Relaxed surfaces of ScAl2C2 (P-3m1)

Miller indices refer to the conventional cell with roughly a = 3.4 Å, c = 5.5 Å. A slab's termination, or an adsorbate's site, needn't be the most stable one. Unless it was free, the lattice is the bulk crystal's, which may come from another functional.

A (0001) slab (6 Al, 6 C and 3 Sc atoms), relaxed in r2SCAN+D4:
15
Lattice="3.3904 0 0 -1.6952 2.9362 0 0 0 30.5699" pbc="T T F"
Al 0 1.957 7.392
C 1.695 0.979 7.951
Sc 0 0 9.473
C 0 1.957 11.097
Al 1.695 0.979 11.527
Al 0 1.957 13.23
C 1.695 0.979 13.711
Sc 0 0 15.285
C 0 1.957 16.859
Al 1.695 0.979 17.34
Al 0 1.957 19.043
C 1.695 0.979 19.473
Sc 0 0 21.097
C 0 1.957 22.619
Al 1.695 0.979 23.178

A (01-12) slab (12 Al, 12 C and 6 Sc atoms), relaxed in r2SCAN+D4:
30
Lattice="3.3904 0 0 0 8.2461 0 0 0 26.096" pbc="T T F"
Al 0 2.905 7.644
Al 0 5.449 7.704
C 1.695 1.645 7.757
Sc 0 0.181 7.946
C 1.695 6.446 8.313
C 0 3.806 9.655
Al 1.695 4.944 9.774
Sc 1.695 2.184 9.946
Al 1.695 7.514 10.017
C 0 0.279 10.397
C 1.695 5.986 11.564
Al 0 7.02 11.92
Sc 0 4.211 12.006
Al 0 1.352 12.101
C 1.695 2.367 12.471
C 0 8.088 13.625
Al 1.695 0.857 13.995
Sc 1.695 6.244 14.09
Al 1.695 3.435 14.176
C 0 4.469 14.532
C 1.695 1.93 15.699
Al 0 2.941 16.079
Sc 0 0.024 16.15
Al 0 5.511 16.322
C 1.695 6.649 16.441
C 0 4.009 17.783
Sc 1.695 2.028 18.15
C 0 0.564 18.339
Al 1.695 5.006 18.392
Al 1.695 7.55 18.452

A (01-13) slab (14 Al, 14 C and 7 Sc atoms), relaxed in r2SCAN+D4:
35
Lattice="3.3904 0 0 -1.6952 10.5406 0 0 0 26.1569" pbc="T T F"
Al 0 2.831 7.669
C 1.695 1.682 7.793
Sc 0 0.218 8.276
Al 1.695 7.822 8.545
Al 1.695 5.322 9.019
C 0 8.885 8.981
C 0 4.132 9.211
Sc 1.695 2.552 9.906
Al 0 10.236 10.474
C 0 0.774 10.643
Al 0 7.647 10.71
C 1.695 6.496 10.839
Sc 0 4.938 11.388
Al 0 2.153 12.115
C 0 9.028 12.25
C 1.695 3.225 12.277
Al 1.695 10.11 12.431
Sc 1.695 7.361 13.078
Al 1.695 4.612 13.726
C 0 0.957 13.879
C 0 5.694 13.907
Al 1.695 2.029 14.042
Sc 0 9.784 14.768
C 1.695 8.226 15.317
Al 0 7.075 15.447
C 1.695 3.408 15.513
Al 0 4.486 15.683
Sc 0 1.63 16.251
C 1.695 0.049 16.946
Al 1.695 9.4 17.138
C 0 5.837 17.176
Al 1.695 6.9 17.612
Sc 1.695 3.964 17.881
C 0 2.5 18.364
Al 1.695 1.35 18.487
